Relaxed crystal structures

Mg2CdS3 (Fdd2), relaxed in r2SCANh:
{"group": "Fdd2", "cell": {"a": 8.098, "b": 24.291, "c": 11.454}, "sites": [["Mg", "8a", 0, 0, 0], ["Mg", "8a", 0, 0, 0.4995], ["Mg", "16b", 0.0003, 0.1659, 0.4991], ["Cd", "16b", 0.0005, 0.3318, 0.4993], ["S", "16b", 0.0003, 0.2465, 0.3705], ["S", "16b", 0.0073, 0.0815, 0.8753], ["S", "16b", 0.0073, 0.4171, 0.8773]]}

Mg8Cd3SnS12 (P1), relaxed in r2SCANh:
{"group": "P1", "cell": {"a": 7.111, "b": 6.939, "c": 12.991, "alpha": 100.07, "beta": 100.42, "gamma": 110.02}, "sites": [["Mg", "1a", 0.9999, 0.0001, 0], ["Mg", "1a", 0.7446, 0.2512, 0.4834], ["Mg", "1a", 0.4912, 0.4894, -0.0162], ["Mg", "1a", 0.2433, 0.7369, 0.4806], ["Mg", "1a", 0.6522, 0.6592, 0.3073], ["Mg", "1a", 0.346, 0.3363, 0.6551], ["Mg", "1a", 0.4152, 0.9091, 0.8262], ["Mg", "1a", 0.0765, 0.5789, 0.1557], ["Sn", "1a", 0.8521, 0.8842, 0.6526], ["Cd", "1a", 0.1644, 0.1613, 0.3278], ["Cd", "1a", 0.5747, 0.0772, 0.1517], ["Cd", "1a", 0.916, 0.4225, 0.8264], ["S", "1a", 0.5917, 0.8664, 0.4581], ["S", "1a", 0.1196, 0.3695, 0.4973], ["S", "1a", 0.3561, 0.1133, 0.9827], ["S", "1a", 0.8657, 0.6242, -0.0038], ["S", "1a", 0.9585, 0.2075, 0.1593], ["S", "1a", 0.785, 0.0443, 0.8467], ["S", "1a", 0.7161, 0.4727, 0.6507], ["S", "1a", 0.542, 0.2948, 0.3224], ["S", "1a", 0.2944, 0.5299, 0.8186], ["S", "1a", 0.4377, 0.6843, 0.1443], ["S", "1a", 0.024, 0.7685, 0.3197], ["S", "1a", 0.2671, 0.9624, 0.6538]]}

PbMg8Cd3S12 (P1), relaxed in r2SCANh:
{"group": "P1", "cell": {"a": 7.073, "b": 7.009, "c": 13.008, "alpha": 100.38, "beta": 100.41, "gamma": 109.55}, "sites": [["Mg", "1a", 0.9999, 0.0001, 0], ["Mg", "1a", 0.7443, 0.2445, 0.4792], ["Mg", "1a", 0.4922, 0.4892, -0.0176], ["Mg", "1a", 0.2415, 0.7373, 0.4792], ["Mg", "1a", 0.6516, 0.6579, 0.3049], ["Mg", "1a", 0.3385, 0.326, 0.6539], ["Mg", "1a", 0.4127, 0.9092, 0.8252], ["Mg", "1a", 0.0771, 0.5787, 0.1548], ["Pb", "1a", 0.8307, 0.8501, 0.6506], ["Cd", "1a", 0.166, 0.161, 0.3268], ["Cd", "1a", 0.5749, 0.0763, 0.15], ["Cd", "1a", 0.9191, 0.4189, 0.8285], ["S", "1a", 0.5896, 0.8674, 0.454], ["S", "1a", 0.1222, 0.3725, 0.4959], ["S", "1a", 0.3566, 0.1166, 0.9818], ["S", "1a", 0.8681, 0.6276, -0.0041], ["S", "1a", 0.9607, 0.2109, 0.159], ["S", "1a", 0.7846, 0.048, 0.8486], ["S", "1a", 0.704, 0.4313, 0.6494], ["S", "1a", 0.5443, 0.2976, 0.3204], ["S", "1a", 0.2971, 0.5326, 0.8174], ["S", "1a", 0.4389, 0.6871, 0.1423], ["S", "1a", 0.0251, 0.7718, 0.3183], ["S", "1a", 0.2522, 0.9561, 0.6525]]}

BaMg8Cd3S12 (P1), relaxed in r2SCANh:
{"group": "P1", "cell": {"a": 7.068, "b": 7, "c": 13.152, "alpha": 100.39, "beta": 100.46, "gamma": 109.1}, "sites": [["Mg", "1a", 0.9999, 0.0001, 0], ["Mg", "1a", 0.7453, 0.2412, 0.4681], ["Mg", "1a", 0.4917, 0.4801, -0.0256], ["Mg", "1a", 0.2395, 0.7267, 0.4698], ["Mg", "1a", 0.6468, 0.6527, 0.2927], ["Mg", "1a", 0.353, 0.3124, 0.6472], ["Mg", "1a", 0.412, 0.9011, 0.8219], ["Mg", "1a", 0.0764, 0.5733, 0.1489], ["Ba", "1a", 0.8227, 0.8678, 0.6455], ["Cd", "1a", 0.169, 0.1536, 0.3222], ["Cd", "1a", 0.5736, 0.0707, 0.1428], ["Cd", "1a", 0.924, 0.4211, 0.8266], ["S", "1a", 0.5789, 0.8641, 0.4361], ["S", "1a", 0.1279, 0.3621, 0.4914], ["S", "1a", 0.3517, 0.1088, 0.9761], ["S", "1a", 0.8689, 0.6263, -0.0082], ["S", "1a", 0.9614, 0.2085, 0.1581], ["S", "1a", 0.7837, 0.058, 0.8558], ["S", "1a", 0.7147, 0.4118, 0.6426], ["S", "1a", 0.5439, 0.2952, 0.3116], ["S", "1a", 0.2999, 0.5198, 0.8085], ["S", "1a", 0.4348, 0.68, 0.1312], ["S", "1a", 0.0215, 0.7642, 0.3113], ["S", "1a", 0.2671, 0.9431, 0.646]]}

Mg8HgCd3S12 (P1), relaxed in r2SCANh:
{"group": "P1", "cell": {"a": 7.013, "b": 7.015, "c": 12.801, "alpha": 100.52, "beta": 100.52, "gamma": 109.49}, "sites": [["Mg", "1a", 0.9999, 0.0001, 0], ["Mg", "1a", 0.7498, 0.2512, 0.4997], ["Mg", "1a", 0.4987, 0.5008, -0.0003], ["Mg", "1a", 0.2477, 0.7503, 0.4995], ["Mg", "1a", 0.6651, 0.6674, 0.3312], ["Mg", "1a", 0.3307, 0.3357, 0.6679], ["Mg", "1a", 0.4128, 0.9162, 0.8318], ["Mg", "1a", 0.0832, 0.586, 0.1679], ["Hg", "1a", 0.8304, 0.8339, 0.6627], ["Cd", "1a", 0.1662, 0.1685, 0.336], ["Cd", "1a", 0.58, 0.0821, 0.1634], ["Cd", "1a", 0.9177, 0.4205, 0.8365], ["S", "1a", 0.6144, 0.8771, 0.4909], ["S", "1a", 0.1228, 0.3833, 0.5066], ["S", "1a", 0.3661, 0.1264, 0.9929], ["S", "1a", 0.8735, 0.634, 0.0071], ["S", "1a", 0.9635, 0.2142, 0.1627], ["S", "1a", 0.7853, 0.0376, 0.8381], ["S", "1a", 0.6974, 0.4466, 0.6629], ["S", "1a", 0.5505, 0.3012, 0.3367], ["S", "1a", 0.3009, 0.5474, 0.8342], ["S", "1a", 0.4523, 0.6985, 0.1653], ["S", "1a", 0.0366, 0.7828, 0.3338], ["S", "1a", 0.2196, 0.9644, 0.6655]]}

SrMg8Cd3S12 (P1), relaxed in r2SCANh:
{"group": "P1", "cell": {"a": 7.052, "b": 7.022, "c": 13.03, "alpha": 100.51, "beta": 100.51, "gamma": 109.01}, "sites": [["Mg", "1a", 0.9999, 0.0001, 0], ["Mg", "1a", 0.7452, 0.2411, 0.4779], ["Mg", "1a", 0.4937, 0.4882, -0.0181], ["Mg", "1a", 0.2423, 0.7367, 0.4787], ["Mg", "1a", 0.6524, 0.6569, 0.3043], ["Mg", "1a", 0.3412, 0.3188, 0.6534], ["Mg", "1a", 0.4132, 0.9088, 0.8252], ["Mg", "1a", 0.0785, 0.578, 0.1543], ["Sr", "1a", 0.8223, 0.8436, 0.6506], ["Cd", "1a", 0.1676, 0.1603, 0.3267], ["Cd", "1a", 0.5756, 0.0751, 0.1494], ["Cd", "1a", 0.9211, 0.4181, 0.829], ["S", "1a", 0.5922, 0.8664, 0.4545], ["S", "1a", 0.125, 0.372, 0.4959], ["S", "1a", 0.3569, 0.1169, 0.9817], ["S", "1a", 0.87, 0.6286, -0.0043], ["S", "1a", 0.9619, 0.2116, 0.1592], ["S", "1a", 0.7852, 0.0487, 0.8485], ["S", "1a", 0.7032, 0.4167, 0.6485], ["S", "1a", 0.5457, 0.2974, 0.3197], ["S", "1a", 0.2996, 0.5318, 0.8165], ["S", "1a", 0.4405, 0.6874, 0.1418], ["S", "1a", 0.0265, 0.7722, 0.3177], ["S", "1a", 0.247, 0.9509, 0.652]]}

Mg8Cd3ZnS12 (P1), relaxed in r2SCANh:
{"group": "P1", "cell": {"a": 6.955, "b": 6.959, "c": 12.718, "alpha": 100.55, "beta": 100.54, "gamma": 109.32}, "sites": [["Mg", "1a", 0.9999, 0.0001, 0], ["Mg", "1a", 0.7549, 0.2561, 0.5118], ["Mg", "1a", 0.5042, 0.5055, 0.0096], ["Mg", "1a", 0.254, 0.7565, 0.5115], ["Mg", "1a", 0.6731, 0.6745, 0.3467], ["Mg", "1a", 0.3351, 0.3381, 0.6757], ["Mg", "1a", 0.4148, 0.9178, 0.8351], ["Mg", "1a", 0.0879, 0.5892, 0.1754], ["Zn", "1a", 0.8337, 0.8376, 0.6715], ["Cd", "1a", 0.1678, 0.1711, 0.3412], ["Cd", "1a", 0.5834, 0.0853, 0.1711], ["Cd", "1a", 0.918, 0.421, 0.8393], ["S", "1a", 0.6314, 0.8825, 0.5138], ["S", "1a", 0.1267, 0.3859, 0.5138], ["S", "1a", 0.3713, 0.1283, 0.9985], ["S", "1a", 0.8782, 0.6353, 0.0127], ["S", "1a", 0.9664, 0.214, 0.1655], ["S", "1a", 0.7871, 0.0297, 0.8314], ["S", "1a", 0.7065, 0.4764, 0.6702], ["S", "1a", 0.556, 0.303, 0.3464], ["S", "1a", 0.3059, 0.5509, 0.8427], ["S", "1a", 0.461, 0.7026, 0.1779], ["S", "1a", 0.0438, 0.786, 0.3432], ["S", "1a", 0.1965, 0.9615, 0.6731]]}

Mg8Cd3BeS12 (P1), relaxed in r2SCANh:
{"group": "P1", "cell": {"a": 6.883, "b": 6.89, "c": 12.649, "alpha": 100.57, "beta": 100.52, "gamma": 109.14}, "sites": [["Mg", "1a", 0.9999, 0.0001, 0], ["Mg", "1a", 0.7608, 0.2639, 0.525], ["Mg", "1a", 0.5096, 0.5106, 0.0198], ["Mg", "1a", 0.2585, 0.763, 0.5243], ["Mg", "1a", 0.681, 0.6819, 0.3628], ["Mg", "1a", 0.3392, 0.3416, 0.6839], ["Mg", "1a", 0.4145, 0.9192, 0.838], ["Mg", "1a", 0.0924, 0.5929, 0.1833], ["Be", "1a", 0.8332, 0.8451, 0.68], ["Cd", "1a", 0.1693, 0.1739, 0.3464], ["Cd", "1a", 0.5868, 0.0887, 0.1791], ["Cd", "1a", 0.9179, 0.4229, 0.8418], ["S", "1a", 0.6463, 0.8891, 0.536], ["S", "1a", 0.1309, 0.3886, 0.5212], ["S", "1a", 0.3768, 0.1302, 1.0044], ["S", "1a", 0.883, 0.6367, 0.0186], ["S", "1a", 0.9696, 0.2139, 0.1684], ["S", "1a", 0.7883, 0.0232, 0.8256], ["S", "1a", 0.7157, 0.5072, 0.678], ["S", "1a", 0.562, 0.3051, 0.3566], ["S", "1a", 0.311, 0.5545, 0.8516], ["S", "1a", 0.4697, 0.7066, 0.1908], ["S", "1a", 0.0508, 0.7892, 0.353], ["S", "1a", 0.1738, 0.9595, 0.6811]]}

CaMg8Cd3S12 (P1), relaxed in r2SCANh:
{"group": "P1", "cell": {"a": 7.044, "b": 7.028, "c": 12.91, "alpha": 100.55, "beta": 100.55, "gamma": 109.2}, "sites": [["Mg", "1a", 0.9999, 0.0001, 0], ["Mg", "1a", 0.7461, 0.2435, 0.488], ["Mg", "1a", 0.4961, 0.4941, -0.01], ["Mg", "1a", 0.2467, 0.7437, 0.4885], ["Mg", "1a", 0.6584, 0.6611, 0.3169], ["Mg", "1a", 0.3361, 0.3261, 0.6602], ["Mg", "1a", 0.4156, 0.9132, 0.8284], ["Mg", "1a", 0.0808, 0.5812, 0.1606], ["Ca", "1a", 0.8287, 0.8341, 0.6565], ["Cd", "1a", 0.1665, 0.1643, 0.3313], ["Cd", "1a", 0.5777, 0.0784, 0.1561], ["Cd", "1a", 0.9188, 0.4172, 0.8321], ["S", "1a", 0.6054, 0.8697, 0.4732], ["S", "1a", 0.1232, 0.3776, 0.501], ["S", "1a", 0.3616, 0.1214, 0.9869], ["S", "1a", 0.8717, 0.6306, 0.0007], ["S", "1a", 0.9622, 0.2125, 0.1608], ["S", "1a", 0.7868, 0.0409, 0.8421], ["S", "1a", 0.6992, 0.43, 0.6551], ["S", "1a", 0.5472, 0.2984, 0.3278], ["S", "1a", 0.2996, 0.5395, 0.8246], ["S", "1a", 0.4464, 0.6928, 0.1529], ["S", "1a", 0.0317, 0.7773, 0.3253], ["S", "1a", 0.2334, 0.9574, 0.6584]]}
